Relaxed surfaces of YTe (Fm-3m)

Miller indices refer to the conventional cell with roughly a = 6.1 Å. A slab's termination, or an adsorbate's site, needn't be the most stable one. Unless it was free, the lattice is the bulk crystal's, which may come from another functional.

A (100) slab (5 Te and 5 Y atoms), relaxed in r2SCAN with the first 2 atoms held:
10
Lattice="4.3591 0 0 0 4.3591 0 0 0 27.6295" pbc="T T F"
Y 0 0 13.815
Te 2.18 2.18 13.815
Te 2.18 2.18 7.143
Y 0 0 7.844
Y 2.18 2.18 10.286
Te 0 0 10.814
Te 0 0 16.816
Y 2.18 2.18 17.343
Y 0 0 19.786
Te 2.18 2.18 20.486
